Relaxed structures: Al0.6875Ga0.3125N/In0.125Ga0.875N on GaN(0001)

Each layer is strained to the substrate's lattice, and an alloy is one quasirandom cell.

A superlattice of the two layers (Al18Ga27In3N48), relaxed in r2SCAN:
96
Lattice="6.364 0 0 -3.182 5.5114 0 0 0 30.8591" pbc="T T T"
N 3.145 1.856 0.635
N 0.036 1.839 0.66
N 1.603 4.549 0.666
N -1.603 4.59 0.686
Al 1.593 0.913 1.242
Ga 4.769 0.914 1.245
Al 0 3.668 1.224
Al 3.182 3.666 1.248
N 1.597 0.915 3.135
N 0.001 3.671 3.127
N 3.181 3.665 3.136
N 4.769 0.913 3.195
Al 0.007 1.836 3.709
Al 3.176 1.837 3.73
Al -1.592 4.587 3.706
Al 1.592 4.579 3.724
N 0.005 1.834 5.591
N 3.177 1.874 5.618
N -1.626 4.571 5.599
N 1.625 4.566 5.619
Ga 1.59 0.911 6.243
Ga 4.774 0.918 6.234
Ga -0.006 3.671 6.236
Al 3.187 3.672 6.23
N 3.222 3.655 8.129
N 1.589 0.913 8.207
N 4.775 0.957 8.194
N -0.038 3.653 8.188
Al 3.179 1.844 8.748
Al 0.004 1.838 8.769
Al -1.596 4.588 8.768
Ga 1.597 4.584 8.761
N 3.144 1.864 10.637
N 0.035 1.861 10.658
N -1.593 4.591 10.671
N 1.591 4.551 10.71
Al 1.595 0.922 11.242
Ga 4.765 0.93 11.256
Al -0.007 3.672 11.27
Al 3.187 3.668 11.259
N 1.599 0.924 13.136
N 3.185 3.665 13.146
N 4.765 0.927 13.199
N -0.003 3.674 13.173
Al 0.006 1.823 13.728
Al -1.606 4.604 13.719
Al 1.606 4.597 13.725
Al 3.176 1.841 13.752
N 0.005 1.734 15.603
N -1.682 4.65 15.595
N 1.683 4.645 15.6
N 3.18 1.839 15.663
Ga 1.583 0.915 16.313
Ga 4.784 0.916 16.305
Ga 3.183 3.687 16.306
In -0.001 3.677 16.352
N 1.587 0.919 18.295
N 4.779 0.919 18.291
N 3.184 3.682 18.282
N 0.001 3.675 18.472
Ga 3.184 1.843 18.926
Ga 0 1.82 18.994
Ga -1.611 4.603 18.983
Ga 1.613 4.604 18.981
N 3.183 1.85 20.89
N -1.606 4.598 20.935
N 1.608 4.599 20.934
N 0 1.833 20.963
Ga 1.613 0.921 21.56
Ga 4.752 0.92 21.56
Ga 0.001 3.696 21.554
Ga 3.182 3.669 21.583
N 1.694 0.878 23.497
N 4.67 0.878 23.497
N 0 3.787 23.512
N 3.181 3.666 23.556
In 0 1.831 24.231
Ga 3.182 1.833 24.225
Ga -1.597 4.61 24.183
Ga 1.597 4.61 24.185
N -1.685 4.654 26.142
N 1.682 4.654 26.147
N 3.182 1.834 26.226
N -0.002 1.738 26.341
Ga 1.598 0.903 26.911
Ga 4.764 0.904 26.916
In -0.003 3.714 26.944
Ga 3.182 3.686 26.855
N 3.183 3.672 28.849
N 1.598 0.899 28.885
N 4.765 0.902 28.895
N -0.004 3.672 29.06
Ga 3.178 1.836 29.524
Ga 0.003 1.808 29.556
Ga -1.613 4.591 29.579
Ga 1.612 4.588 29.571
